Relaxed point defects in FeMn2Ge3 (P3)

Each is one defect in a periodic cell, named by the atoms that it adds and removes. Nearby atoms may have rearranged, and its site needn't be the most stable one. Unless it was free, the lattice is the bulk crystal's, which may come from another functional.

One Mn vacancy (Fe24Ge72Mn47, net moment 3.4 μB), relaxed in r2SCAN:
143
Lattice="0 -11.7431 0 -10.1698 5.8715 0 10.1698 -17.6146 -16.6927" pbc="T T T"
Ge 3.394 -21.546 -16.373
Ge -0.034 -15.661 -16.373
Ge 6.789 -15.68 -16.369
Mn 9.258 -26.833 -15.464
Mn 2.672 -23.941 -15.467
Mn 5.854 -20.968 -15.456
Mn 8.437 -19.702 -15.477
Mn 6.061 -18.078 -15.456
Mn 2.421 -15.098 -15.458
Mn 1.68 -19.72 -15.439
Mn 5.104 -13.832 -15.444
Ge 7.581 -24.939 -14.67
Ge 7.861 -22.267 -14.692
Ge 1.749 -17.404 -14.653
Ge 5.132 -23.26 -14.618
Ge 1.029 -22.153 -14.618
Ge 4.026 -19.17 -14.624
Ge 8.505 -17.39 -14.614
Ge 4.403 -16.31 -14.609
Ge 0.628 -13.276 -14.634
Mn 3.384 -21.533 -13.913
Mn 0.004 -15.622 -13.893
Mn 6.794 -15.604 -13.92
Ge -0.09 -19.457 -13.657
Ge 6.795 -19.605 -13.558
Ge 3.393 -13.711 -13.562
Fe 5.866 -13.219 -12.758
Fe 5.954 -21.949 -12.714
Fe 2.466 -19.054 -12.704
Fe 5.123 -17.696 -12.699
Fe -1.681 -17.644 -12.698
Fe 2.57 -16.095 -12.717
Fe -0.914 -13.223 -12.712
Fe 1.732 -11.807 -12.71
Fe -0.815 -10.195 -12.71
Ge 4.45 -20.152 -11.898
Ge 0.64 -17.279 -11.927
Ge -1.749 -15.403 -11.904
Ge 5.052 -15.417 -11.906
Ge 1.078 -14.275 -11.893
Ge -2.73 -11.405 -11.91
Ge 4.043 -11.408 -11.909
Ge 1.624 -9.525 -11.944
Ge -2.324 -8.4 -11.896
Mn -3.406 -13.688 -11.077
Mn 3.389 -13.704 -11.08
Mn -0.006 -7.829 -11.123
Ge -3.398 -5.878 -10.958
Ge 3.385 -17.602 -10.933
Ge -0.008 -11.743 -10.944
Mn 2.632 -19.997 -9.952
Mn -0.968 -17.071 -9.954
Mn 2.423 -11.196 -9.952
Mn 5.094 -21.651 -9.945
Mn 5.821 -17.071 -9.937
Mn 1.698 -15.771 -9.936
Mn -0.759 -14.12 -9.943
Mn 6.023 -14.119 -9.936
Mn -1.691 -9.908 -9.935
Ge 5.037 -19.317 -9.09
Ge 1.079 -18.199 -9.106
Ge -2.75 -15.329 -9.093
Ge 4.031 -15.329 -9.087
Ge 1.647 -13.443 -9.09
Ge -2.306 -12.325 -9.089
Ge 4.471 -12.322 -9.093
Ge 0.638 -9.452 -9.103
Ge -1.735 -7.573 -9.103
Fe 3.38 -17.616 -8.513
Fe -0.004 -11.738 -8.516
Fe -3.395 -5.875 -8.527
Ge -0.007 -15.658 -8.031
Ge -3.393 -9.784 -8.022
Ge 3.386 -9.782 -8.035
Mn 2.443 -15.071 -7.122
Mn -1.734 -13.833 -7.123
Mn -4.11 -12.194 -7.123
Mn 2.673 -12.196 -7.123
Mn -0.946 -9.196 -7.126
Mn -5.122 -7.959 -7.119
Mn 1.652 -7.958 -7.131
Mn -0.719 -6.326 -7.133
Mn -4.336 -3.328 -7.126
Ge 0.631 -13.286 -6.27
Ge -1.655 -11.518 -6.271
Ge -5.765 -10.422 -6.26
Ge 1.013 -10.424 -6.276
Ge -2.753 -7.411 -6.264
Ge -5.042 -5.647 -6.27
Ge 1.738 -5.649 -6.276
Ge -2.375 -4.555 -6.265
Ge -6.15 -1.539 -6.273
Mn 3.389 -9.785 -5.564
Mn -0.001 -3.917 -5.557
Mn -3.389 -9.78 -5.546
Ge -6.785 -7.83 -5.2
Ge -0.006 -7.826 -5.204
Ge -3.394 -1.956 -5.204
Fe -0.918 -13.217 -4.36
Fe 1.728 -11.802 -4.36
Fe -0.823 -10.205 -4.359
Fe -4.312 -7.345 -4.362
Fe 2.474 -7.346 -4.367
Fe -4.201 -4.348 -4.351
Fe 2.57 -16.092 -4.347
Fe -5.057 -11.805 -4.35
Fe -1.663 -5.93 -4.344
Ge 1.66 -9.544 -3.551
Ge 1.075 -14.284 -3.541
Ge -2.739 -11.408 -3.546
Ge -5.122 -9.546 -3.535
Ge -2.32 -8.395 -3.519
Ge 0.656 -5.554 -3.543
Ge -6.123 -5.541 -3.548
Ge -1.736 -3.67 -3.546
Ge -5.705 -2.541 -3.547
Mn -6.775 -7.836 -2.717
Mn 0.001 -7.846 -2.715
Mn -3.395 -1.958 -2.727
Ge -0.006 -11.738 -2.588
Ge -3.387 -5.885 -2.566
Ge -6.79 -0.013 -2.579
Mn -1.685 -9.895 -1.578
Mn -4.13 -8.254 -1.566
Mn -7.74 -5.342 -1.591
Mn -0.954 -5.333 -1.585
Mn -5.076 -4.035 -1.587
Mn -7.528 -2.383 -1.588
Mn -0.753 -2.371 -1.591
Mn -4.352 0.532 -1.588
Mn -8.473 1.813 -1.569
Ge -5.691 -6.462 -0.728
Ge -9.522 -3.578 -0.72
Ge -2.742 -3.591 -0.74
Ge -5.122 -1.71 -0.732
Ge -9.114 -0.611 -0.682
Ge -2.311 -0.584 -0.739
Ge -6.132 2.279 -0.723
Ge -8.525 4.157 -0.727
Ge -1.695 -7.551 -0.578
Fe -0.007 -11.748 -0.17
Fe -6.785 -0.009 -0.162
Fe -3.387 -5.871 -0.134

One Fe vacancy (Fe23Ge72Mn48, net moment 2 μB), relaxed in r2SCAN:
143
Lattice="0 -11.7431 0 -10.1698 5.8715 0 10.1698 -17.6146 -16.6927" pbc="T T T"
Ge 3.357 -21.553 -16.357
Ge 6.762 -15.677 -16.393
Ge -0.012 -15.645 -16.366
Mn 9.198 -26.86 -15.462
Mn 2.681 -23.96 -15.472
Mn 5.82 -20.956 -15.472
Mn 8.449 -19.665 -15.452
Mn -0.732 -18.052 -15.461
Mn 6.06 -18.078 -15.462
Mn 2.434 -15.08 -15.461
Mn 5.06 -13.845 -15.468
Mn 1.633 -19.716 -15.446
Ge 7.437 -25.072 -14.574
Ge 5.142 -23.285 -14.596
Ge 0.994 -22.201 -14.589
Ge 7.793 -22.158 -14.634
Ge 4.01 -19.171 -14.606
Ge 1.722 -17.407 -14.598
Ge 4.389 -16.319 -14.609
Ge 0.616 -13.235 -14.601
Ge 8.494 -17.354 -14.448
Mn 6.722 -15.668 -13.971
Mn 3.373 -21.552 -13.888
Mn -0.005 -15.633 -13.896
Ge 6.769 -19.597 -13.561
Ge 3.404 -13.702 -13.554
Ge -0.021 -19.55 -13.533
Fe 5.971 -21.956 -12.697
Fe 2.464 -19.089 -12.697
Fe 5.147 -17.693 -12.673
Fe -1.669 -17.645 -12.737
Fe 2.574 -16.087 -12.707
Fe -0.946 -13.269 -12.699
Fe 5.893 -13.222 -12.668
Fe 1.805 -11.821 -12.698
Ge -2.589 -11.302 -11.951
Ge 4.459 -20.161 -11.883
Ge 0.642 -17.265 -11.896
Ge -1.757 -15.422 -11.878
Ge 5.049 -15.41 -11.908
Ge 1.088 -14.259 -11.898
Ge 4.073 -11.404 -11.876
Ge 1.651 -9.552 -11.877
Ge -2.274 -8.525 -11.942
Mn 3.385 -13.687 -11.083
Mn -3.386 -13.635 -11.106
Mn -0.002 -7.802 -11.066
Ge -0.055 -11.689 -11.017
Ge 3.387 -17.621 -10.932
Ge -3.359 -5.897 -10.934
Mn 5.833 -17.069 -9.982
Mn 5.11 -21.656 -9.929
Mn 2.658 -19.993 -9.926
Mn -0.944 -17.071 -9.931
Mn 1.714 -15.781 -9.941
Mn -0.737 -14.116 -9.944
Mn 6.029 -14.105 -9.942
Mn 2.435 -11.193 -9.926
Mn -1.686 -9.862 -9.913
Ge 5.057 -19.306 -9.101
Ge 1.089 -18.201 -9.081
Ge -2.733 -15.314 -9.101
Ge 4.042 -15.326 -9.092
Ge 1.643 -13.433 -9.113
Ge -2.294 -12.31 -9.097
Ge 4.478 -12.323 -9.081
Ge 0.643 -9.45 -9.12
Ge -1.741 -7.558 -9.082
Fe -0.001 -11.729 -8.554
Fe 3.387 -17.612 -8.509
Fe -3.392 -5.855 -8.509
Ge 0.007 -15.654 -8.029
Ge -3.395 -9.797 -8.033
Ge 3.398 -9.782 -8.024
Mn 2.446 -15.069 -7.131
Mn -1.726 -13.827 -7.126
Mn -4.099 -12.197 -7.136
Mn 2.671 -12.198 -7.128
Mn -0.94 -9.2 -7.127
Mn -5.118 -7.965 -7.122
Mn 1.662 -7.959 -7.12
Mn -0.716 -6.322 -7.119
Mn -4.329 -3.321 -7.128
Ge 0.637 -13.289 -6.267
Ge -1.651 -11.52 -6.275
Ge -5.763 -10.427 -6.271
Ge 1.023 -10.424 -6.281
Ge -2.756 -7.414 -6.273
Ge -5.038 -5.648 -6.279
Ge 1.739 -5.647 -6.271
Ge -2.373 -4.55 -6.277
Ge -6.14 -1.534 -6.276
Mn -3.392 -9.786 -5.561
Mn -6.776 -3.913 -5.555
Mn -0.002 -3.917 -5.558
Ge -6.78 -7.829 -5.208
Ge 0 -7.829 -5.203
Ge -3.39 -1.953 -5.205
Fe 2.57 -16.088 -4.359
Fe -0.918 -13.218 -4.365
Fe -5.049 -11.805 -4.353
Fe 1.735 -11.8 -4.37
Fe -0.818 -10.209 -4.37
Fe -4.308 -7.346 -4.363
Fe 2.475 -7.348 -4.369
Fe -1.662 -5.929 -4.363
Fe -4.209 -4.34 -4.369
Ge -5.124 -9.55 -3.55
Ge 1.075 -14.28 -3.545
Ge -2.731 -11.403 -3.547
Ge 1.659 -9.544 -3.548
Ge -2.317 -8.409 -3.546
Ge -6.122 -5.539 -3.547
Ge 0.65 -5.54 -3.543
Ge -1.738 -3.67 -3.546
Ge -5.705 -2.539 -3.54
Mn -6.775 -7.839 -2.73
Mn -0.004 -7.836 -2.72
Mn -3.389 -1.947 -2.721
Ge -0.004 -11.742 -2.605
Ge -3.394 -5.87 -2.592
Ge -6.787 -0.01 -2.586
Mn -1.683 -9.899 -1.586
Mn -4.147 -8.256 -1.592
Mn -7.744 -5.348 -1.595
Mn -0.963 -5.333 -1.579
Mn -5.084 -4.036 -1.574
Mn -7.54 -2.387 -1.572
Mn -0.753 -2.368 -1.587
Mn -4.351 0.521 -1.6
Mn -8.468 1.826 -1.585
Ge -1.751 -7.578 -0.726
Ge -5.691 -6.461 -0.74
Ge -9.526 -3.603 -0.728
Ge -2.747 -3.572 -0.738
Ge -5.133 -1.706 -0.737
Ge -9.091 -0.588 -0.731
Ge -2.296 -0.557 -0.704
Ge -6.134 2.273 -0.734
Ge -8.505 4.149 -0.744
Fe 0.028 -11.77 -0.207
Fe -3.395 -5.86 -0.178
Fe -6.791 -0.008 -0.157

One Ge vacancy (Fe24Ge71Mn48, net moment 1.6 μB), relaxed in r2SCAN:
143
Lattice="0 -11.7431 0 -10.1698 5.8715 0 10.1698 -17.6146 -16.6927" pbc="T T T"
Ge 3.399 -21.522 -16.373
Ge -0.012 -15.653 -16.373
Ge 6.781 -15.67 -16.373
Mn 9.212 -26.782 -15.548
Mn 5.841 -20.936 -15.47
Mn 1.638 -19.732 -15.548
Mn 8.43 -19.702 -15.47
Mn -0.681 -18.073 -15.548
Mn 6.067 -18.077 -15.47
Mn 2.627 -23.867 -15.431
Mn 2.406 -15.149 -15.431
Mn 5.136 -13.828 -15.431
Ge 7.795 -22.204 -14.651
Ge 3.992 -19.136 -14.651
Ge 8.551 -17.376 -14.651
Ge 5.142 -23.257 -14.608
Ge 4.407 -16.311 -14.608
Ge 0.62 -13.276 -14.608
Ge 7.588 -25.041 -14.46
Ge 0.942 -22.009 -14.46
Ge 1.639 -17.537 -14.46
Mn 3.38 -21.504 -13.887
Mn -0.017 -15.679 -13.887
Mn 6.806 -15.661 -13.887
Ge 6.78 -19.572 -13.551
Ge 3.39 -13.7 -13.575
Mn 0 -19.572 -13.344
Fe 6.001 -21.971 -12.712
Fe 2.582 -19.086 -12.653
Fe 5.091 -17.698 -12.712
Fe -1.712 -17.578 -12.653
Fe 2.562 -16.091 -12.697
Fe -0.923 -13.175 -12.712
Fe 5.875 -13.222 -12.697
Fe 1.733 -11.787 -12.697
Fe -0.871 -10.308 -12.653
Ge 4.504 -20.188 -11.883
Ge 0.637 -17.53 -11.891
Ge -1.719 -15.363 -11.883
Ge 5.078 -15.428 -11.909
Ge 1.049 -14.299 -11.909
Ge -2.786 -11.421 -11.883
Ge 4.041 -11.374 -11.909
Ge 1.449 -9.401 -11.891
Ge -2.087 -8.298 -11.891
Mn -3.39 -13.7 -11.068
Mn 3.39 -13.7 -11.103
Ge 3.388 -17.607 -10.912
Ge 0.007 -11.745 -10.912
Ge -3.396 -5.877 -10.912
Mn 1.695 -15.795 -9.972
Mn 6.051 -14.12 -9.972
Mn 2.422 -11.185 -9.972
Mn 5.11 -21.648 -9.917
Mn 2.657 -19.985 -9.946
Mn -0.971 -17.064 -9.946
Mn 5.816 -17.087 -9.917
Mn -0.757 -14.108 -9.917
Mn -1.687 -9.923 -9.946
Ge 5.05 -19.321 -9.08
Ge 1.071 -18.198 -9.105
Ge -2.742 -15.323 -9.08
Ge 4.034 -15.328 -9.111
Ge 1.657 -13.444 -9.111
Ge -2.309 -12.328 -9.08
Ge 4.477 -12.328 -9.111
Ge 0.653 -9.443 -9.105
Ge -1.725 -7.588 -9.105
Fe 3.391 -17.608 -8.492
Fe 0.005 -11.748 -8.492
Fe -3.397 -5.874 -8.492
Ge 0.007 -15.652 -8.038
Ge -3.399 -9.782 -8.038
Ge 3.39 -9.795 -8.038
Mn 2.451 -15.062 -7.132
Mn -1.726 -13.832 -7.116
Mn -4.109 -12.193 -7.116
Mn 2.68 -12.207 -7.132
Mn -0.95 -9.201 -7.141
Mn -5.132 -7.961 -7.132
Mn 1.662 -7.965 -7.141
Mn -0.714 -6.32 -7.141
Mn -4.336 -3.333 -7.116
Ge 0.635 -13.279 -6.285
Ge -1.653 -11.516 -6.274
Ge -5.768 -10.425 -6.285
Ge 1.02 -10.422 -6.297
Ge -2.756 -7.416 -6.297
Ge -5.038 -5.654 -6.285
Ge 1.735 -5.649 -6.297
Ge -2.367 -4.554 -6.274
Ge -6.15 -1.545 -6.274
Mn 0.004 -15.655 -5.57
Mn -3.395 -9.783 -5.57
Mn 3.39 -9.791 -5.57
Ge -6.78 -7.829 -5.2
Ge 0 -7.829 -5.221
Ge -3.39 -1.957 -5.21
Fe 2.573 -16.089 -4.378
Fe -0.915 -13.214 -4.377
Fe -5.048 -11.8 -4.377
Fe 1.73 -11.798 -4.378
Fe -0.816 -10.215 -4.364
Fe -4.303 -7.342 -4.378
Fe 2.474 -7.342 -4.364
Fe -1.659 -5.929 -4.364
Fe -4.207 -4.343 -4.377
Ge 1.079 -14.28 -3.551
Ge -2.739 -11.405 -3.556
Ge -5.123 -9.54 -3.551
Ge 1.656 -9.547 -3.561
Ge -2.317 -8.404 -3.561
Ge -6.127 -5.538 -3.551
Ge 0.66 -5.535 -3.561
Ge -1.728 -3.669 -3.556
Ge -5.704 -2.541 -3.556
Mn -6.78 -7.829 -2.707
Mn 0 -7.829 -2.741
Mn -3.39 -1.957 -2.74
Ge 0.007 -11.75 -2.6
Ge -3.399 -5.874 -2.6
Ge -6.778 0.009 -2.6
Mn -1.686 -9.908 -1.609
Mn -4.154 -8.253 -1.586
Mn -7.726 -5.342 -1.586
Mn -0.959 -5.329 -1.609
Mn -5.07 -4.039 -1.594
Mn -7.527 -2.377 -1.609
Mn -0.747 -2.371 -1.594
Mn -4.354 0.539 -1.594
Mn -8.461 1.852 -1.586
Ge -1.761 -7.57 -0.767
Ge -9.514 -3.611 -0.767
Ge -2.739 -3.576 -0.751
Ge -5.118 -1.712 -0.751
Ge -9.066 -0.562 -0.767
Ge -2.314 -0.584 -0.751
Ge -5.69 -6.454 -0.712
Ge -6.135 2.282 -0.712
Ge -8.516 4.172 -0.712
Fe -0.024 -11.754 -0.186
Fe -3.388 -5.846 -0.186
Fe -6.759 -0.015 -0.186
